Relaxed structures: Fm-3m CaS(100) on I-4 ZnAl2Se4(001)

4 cells of CaS(100) on 2 of ZnAl2Se4(001), with [01-1] along [110]; the film is strained by −2.5% and −2.5% in the plane and +1.0% along its normal. The learned potential PET-MAD placed the film on the substrate, for up to three pairs of terminations. DFT then relaxed up to 6 Å on each side of the interface, with the rest of the substrate held and the rest of the film rigid, and the same atoms of each slab alone.

The interface (16 Al, 28 Ca, 28 S, 32 Se and 8 Zn atoms), relaxed in r2SCAN+rVV10:
112
Lattice="5.5429 5.5429 0 -5.5429 5.5429 0 0 0 53.76" pbc="T T F"
Se -1.39 4.227 7.109
Se -4.158 6.855 7.109
Se 1.331 6.907 7.448
Se -1.336 9.724 7.449
Zn -2.77 3.084 8.602
Al -5.26 5.55 8.638
Al -0.287 5.534 8.638
Al 2.771 5.547 8.634
Zn -2.784 8.005 8.604
Se -1.294 1.346 10.057
Se 1.293 4.197 10.054
Se -4.074 4.261 10.28
Se -1.47 6.825 10.278
Al -0.002 8.313 11.44
Al -0.002 2.77 11.559
Se -1.46 4.175 12.741
Se 4.083 4.175 12.741
Se -4.083 6.911 12.741
Se 1.46 6.911 12.741
Zn 0 0 14.175
Al -2.771 2.772 14.175
Al 2.771 2.771 14.175
Zn 0 5.543 14.175
Se -1.368 1.46 15.61
Se 1.368 4.083 15.61
Se -1.368 7.003 15.61
Se 1.368 9.626 15.61
Al -2.772 5.543 16.888
Al 2.771 5.543 16.888
Se 1.312 1.403 18.167
Se -1.312 4.14 18.167
Se 1.312 6.946 18.167
Se -1.312 9.683 18.167
Al 0 0 19.601
Zn -2.771 2.772 19.601
Zn 2.771 2.771 19.601
Al 0 5.543 19.601
Se -4.14 4.231 21.036
Se 1.403 4.231 21.036
Se -1.403 6.855 21.036
Se 4.14 6.855 21.036
Al -0.001 2.772 22.321
Al 0 8.314 22.312
Se -1.495 4.198 23.565
Se 4.086 4.164 23.599
Se -4.05 6.89 23.567
Se 1.454 6.918 23.599
Zn -0.076 0.101 24.988
Al -2.711 2.722 25.032
Al 2.707 2.82 25.035
Zn 0.07 5.438 24.991
Se 1.451 4.158 26.435
Se 4.121 6.959 26.433
Se 1.306 9.611 26.447
Se -1.319 7.007 26.452
Al -2.78 5.537 27.535
Ca 1.396 4.16 29.226
S -1.54 4.311 29.178
S -4.025 6.76 29.176
Ca 4.12 6.906 29.223
S 4.11 4.194 29.579
S 1.409 6.875 29.579
Ca -1.251 7.079 29.601
Ca 1.228 9.534 29.598
S -1.359 1.42 32.247
S 1.335 4.107 32.248
Ca -1.408 4.162 32.287
Ca 4.111 4.186 32.326
Ca -4.159 6.907 32.288
Ca 1.408 6.884 32.326
S -1.396 6.926 32.358
S 1.371 9.687 32.356
S 1.373 1.378 35.167
S -1.398 4.149 35.167
Ca 1.373 4.149 35.167
S 4.145 4.149 35.167
Ca -1.398 6.921 35.167
S 1.373 6.921 35.167
Ca 4.145 6.921 35.167
Ca 1.373 9.692 35.167
Ca 1.373 1.378 38.039
Ca -1.398 4.149 38.039
S 1.373 4.149 38.039
Ca 4.145 4.149 38.039
S -1.398 6.921 38.039
Ca 1.373 6.921 38.039
S 4.145 6.921 38.039
S 1.373 9.692 38.039
S 1.373 1.378 40.91
S -1.398 4.149 40.91
Ca 1.373 4.149 40.91
S 4.145 4.149 40.91
Ca -1.398 6.921 40.91
S 1.373 6.921 40.91
Ca 4.145 6.921 40.91
Ca 1.373 9.692 40.91
Ca 1.379 1.38 43.787
Ca -1.393 4.151 43.787
S 1.377 4.151 43.756
Ca 4.15 4.151 43.787
S -1.394 6.923 43.756
Ca 1.379 6.923 43.787
S 4.149 6.923 43.756
S 1.377 9.694 43.756
Ca 1.377 4.149 46.576
Ca -1.394 6.921 46.576
Ca 4.149 6.921 46.576
Ca 1.377 9.692 46.576
S 1.377 1.379 46.661
S -1.394 4.15 46.661
S 4.149 4.15 46.661
S 1.377 6.922 46.661

The strained slab of Fm-3m CaS(100) alone (28 Ca and 28 S atoms), relaxed in r2SCAN+rVV10:
56
Lattice="5.5429 5.5429 0 -5.5429 5.5429 0 0 0 30.72" pbc="T T F"
S 1.373 1.377 6.736
S -1.398 4.149 6.736
S 4.145 4.149 6.736
S 1.373 6.92 6.736
Ca 1.373 4.149 6.831
Ca -1.398 6.92 6.831
Ca 4.145 6.92 6.831
Ca 1.373 9.692 6.831
Ca 1.372 1.377 9.613
Ca -1.399 4.149 9.613
S 1.372 4.149 9.635
Ca 4.144 4.149 9.613
S -1.399 6.921 9.635
Ca 1.372 6.921 9.613
S 4.144 6.92 9.635
S 1.372 9.692 9.635
S 1.371 1.378 12.486
S -1.4 4.149 12.486
Ca 1.371 4.149 12.486
S 4.143 4.149 12.486
Ca -1.4 6.921 12.486
S 1.371 6.921 12.486
Ca 4.143 6.921 12.486
Ca 1.371 9.692 12.486
Ca 1.371 1.378 15.357
Ca -1.4 4.149 15.357
S 1.371 4.149 15.357
Ca 4.143 4.149 15.357
S -1.4 6.921 15.357
Ca 1.371 6.921 15.357
S 4.143 6.921 15.357
S 1.371 9.692 15.357
S 1.371 1.378 18.229
S -1.4 4.149 18.229
Ca 1.371 4.149 18.229
S 4.143 4.149 18.229
Ca -1.4 6.921 18.229
S 1.371 6.921 18.229
Ca 4.143 6.921 18.229
Ca 1.371 9.692 18.229
Ca 1.377 1.38 21.106
Ca -1.395 4.151 21.106
S 1.375 4.151 21.075
Ca 4.148 4.151 21.106
S -1.396 6.923 21.075
Ca 1.377 6.923 21.106
S 4.147 6.923 21.075
S 1.375 9.694 21.075
Ca 1.375 4.149 23.895
Ca -1.396 6.921 23.895
Ca 4.147 6.921 23.895
Ca 1.375 9.692 23.895
S 1.376 1.379 23.98
S -1.396 4.151 23.98
S 4.147 4.151 23.98
S 1.376 6.922 23.98
